Relaxed crystal structures

CuI (P3m1), relaxed in r2SCAN+rVV10:
{"group": "P3m1", "cell": {"a": 4.098, "c": 21.591}, "sites": [["Cu", "1a", 0, 0, 0], ["Cu", "1a", 0, 0, 0.3338], ["Cu", "1a", 0, 0, 0.6669], ["Cu", "1b", "1/3", "2/3", 0.2718], ["Cu", "1b", "1/3", "2/3", 0.9379], ["Cu", "1c", "2/3", "1/3", 0.6048], ["I", "1a", 0, 0, 0.2146], ["I", "1a", 0, 0, 0.5477], ["I", "1a", 0, 0, 0.8808], ["I", "1b", "1/3", "2/3", 0.0573], ["I", "1b", "1/3", "2/3", 0.3911], ["I", "1c", "2/3", "1/3", 0.7242]]}

CuTeI (P41), relaxed in r2SCAN+rVV10:
{"group": "P4_1", "cell": {"a": 9.195, "c": 4.294}, "sites": [["Cu", "4a", 0.4131, 0.0707, 0], ["I", "4a", 0.4829, 0.7958, -0.0159], ["Te", "4a", 0.1553, 0.1235, 0.7976]]}

Cu3SbI6 (P31m), relaxed in r2SCAN+rVV10:
{"group": "P31m", "cell": {"a": 7.275, "c": 7.097}, "sites": [["Sb", "1a", 0, 0, 0], ["I", "3c", 0.3442, 0, 0.8091], ["I", "3c", 0.6552, 0, 0.3159], ["Cu", "3c", 0.3117, 0, 0.4503]]}

Cu3PdTe2I3 (P3m1), relaxed in r2SCAN+rVV10:
{"group": "P3m1", "cell": {"a": 4.089, "c": 16.558}, "sites": [["Pd", "1a", 0, 0, 0], ["Te", "1b", "1/3", "2/3", 0.0805], ["Te", "1c", "2/3", "1/3", 0.9196], ["I", "1c", "2/3", "1/3", 0.2797], ["Cu", "1a", 0, 0, 0.3515], ["Cu", "1c", "2/3", "1/3", 0.4351], ["I", "1a", 0, 0, 0.5104], ["Cu", "1a", 0, 0, 0.6734], ["I", "1b", "1/3", "2/3", 0.7249]]}

Cu2PdTe2I2 (P-3m1), relaxed in r2SCAN+rVV10:
{"group": "P-3m1", "cell": {"a": 4.035, "c": 13.224}, "sites": [["Pd", "1a", 0, 0, 0], ["Te", "2d", "1/3", "2/3", 0.1029], ["I", "2d", "2/3", "1/3", 0.354], ["Cu", "2d", "1/3", "2/3", 0.4507]]}

BiCu2I5 (Cm), relaxed in r2SCAN+rVV10:
{"group": "Cm", "cell": {"a": 14.168, "b": 4.329, "c": 10.402, "beta": 120.07}, "sites": [["Bi", "2a", 0, 0, 0], ["I", "2a", 0.1152, 0.5, 0.9059], ["I", "2a", 0.9048, 0.5, 0.1109], ["I", "2a", 0.2121, 0, 0.3104], ["I", "2a", 0.7928, 0, 0.6919], ["I", "2a", 0.0034, 0, 0.4967], ["Cu", "2a", 0.0899, 0.5, 0.64], ["Cu", "2a", 0.3096, 0.5, 0.455]]}

Cu5Ti2I13 (P1), relaxed in r2SCAN+rVV10:
{"group": "P1", "cell": {"a": 7.007, "b": 7.059, "c": 12.905, "alpha": 100.65, "beta": 90.43, "gamma": 99.5}, "sites": [["Ti", "1a", 0, 0, 0], ["Ti", "1a", 0.2224, 0.3872, 0.5393], ["I", "1a", 0.2278, 0.3725, 0.0337], ["I", "1a", 0.7795, 0.6207, 0.9681], ["I", "1a", 0.7023, 0.1447, 0.1054], ["I", "1a", 0.2913, 0.8588, 0.8848], ["I", "1a", 0.1493, 0.9355, 0.1841], ["I", "1a", 0.8463, 0.0593, 0.8136], ["I", "1a", 0.4605, 0.7418, 0.5835], ["I", "1a", 0.0155, 0.0155, 0.5038], ["I", "1a", 0.9386, 0.5377, 0.6473], ["I", "1a", 0.523, 0.2257, 0.4259], ["I", "1a", 0.3795, 0.2886, 0.7217], ["I", "1a", 0.0851, 0.4659, 0.3533], ["I", "1a", 0.6318, 0.6997, 0.2627], ["Cu", "1a", 0.7257, 0.3749, 0.2864], ["Cu", "1a", 0.4216, 0.5459, 0.8946], ["Cu", "1a", 0.6506, 0.9097, 0.4477], ["Cu", "1a", 0.2727, 0.6221, 0.209], ["Cu", "1a", 0.7451, 0.383, 0.7877]]}

Cu2PtTe2I2 (P-3m1), relaxed in r2SCAN+rVV10:
{"group": "P-3m1", "cell": {"a": 4.024, "c": 13.312}, "sites": [["Pt", "1a", 0, 0, 0], ["Te", "2d", "1/3", "2/3", 0.103], ["I", "2d", "2/3", "1/3", 0.3547], ["Cu", "2d", "1/3", "2/3", 0.4512]]}

Cu3PtTe2I3 (P-3m1), relaxed in r2SCAN+rVV10:
{"group": "P-3m1", "cell": {"a": 4.037, "c": 33.842}, "sites": [["Cu", "2d", "2/3", "1/3", 0.0193], ["I", "2d", "1/3", "2/3", 0.057], ["Te", "2d", "2/3", "1/3", 0.1561], ["Pt", "2c", 0, 0, 0.1964], ["Te", "2d", "1/3", "2/3", 0.2367], ["I", "2d", "2/3", "1/3", 0.3357], ["Cu", "2d", "1/3", "2/3", 0.3734], ["Cu", "2d", "2/3", "1/3", 0.4119], ["I", "2d", "1/3", "2/3", 0.4497]]}

Cu5Ti2I13 (P1), relaxed in r2SCAN:
{"group": "P1", "cell": {"a": 7.106, "b": 7.162, "c": 13.011, "alpha": 100.63, "beta": 90.69, "gamma": 100.53}, "sites": [["Ti", "1a", 0, 0, 0], ["Ti", "1a", 0.2333, 0.396, 0.5356], ["I", "1a", 0.234, 0.3758, 0.0443], ["I", "1a", 0.7778, 0.6276, 0.9672], ["I", "1a", 0.723, 0.1466, 0.1158], ["I", "1a", 0.2962, 0.8671, 0.8974], ["I", "1a", 0.1498, 0.9335, 0.1934], ["I", "1a", 0.8594, 0.0709, 0.8197], ["I", "1a", 0.4769, 0.749, 0.5838], ["I", "1a", 0.0224, 0.0297, 0.5089], ["I", "1a", 0.9638, 0.5466, 0.6528], ["I", "1a", 0.5412, 0.2457, 0.4305], ["I", "1a", 0.3987, 0.3069, 0.728], ["I", "1a", 0.0907, 0.4683, 0.3587], ["I", "1a", 0.647, 0.6791, 0.2729], ["Cu", "1a", 0.5139, 0.983, 0.2524], ["Cu", "1a", 0.4068, 0.549, 0.9032], ["Cu", "1a", 0.6539, 0.9257, 0.4449], ["Cu", "1a", 0.2903, 0.6322, 0.2215], ["Cu", "1a", 0.7646, 0.3879, 0.7869]]}

Cu5Ti2I13 (P1), relaxed in r2SCAN+rVV10:
{"group": "P1", "cell": {"a": 7.156, "b": 9.182, "c": 10.717, "alpha": 64.92, "beta": 96.18, "gamma": 98}, "sites": [["Ti", "1a", 0.04, 0.08, 0.16], ["Ti", "1a", 0.9501, 0.9304, 0.8353], ["I", "1a", 0.1282, 0.8206, 0.1073], ["I", "1a", 0.8497, 0.1765, 0.8893], ["I", "1a", 0.2291, 0.9702, 0.4062], ["I", "1a", 0.757, 0.0259, 0.5898], ["I", "1a", 0.9193, 0.3342, 0.1814], ["I", "1a", 0.05, 0.6547, 0.8184], ["I", "1a", 0.7017, 0.9054, 0.2614], ["I", "1a", 0.2849, 0.0884, 0.7361], ["I", "1a", 0.3565, 0.2621, 0.0314], ["I", "1a", 0.6287, 0.7327, 0.9623], ["I", "1a", 0.4442, 0.4176, 0.3275], ["I", "1a", 0.5435, 0.5698, 0.6482], ["I", "1a", -0.0043, 0.4909, 0.5141], ["Cu", "1a", 0.3261, 0.3818, 0.5564], ["Cu", "1a", 0.729, 0.6112, 0.3356], ["Cu", "1a", 0.777, 0.3164, 0.4009], ["Cu", "1a", 0.2237, 0.6871, 0.6064], ["Cu", "1a", 0.3925, 0.5702, 0.8561]]}
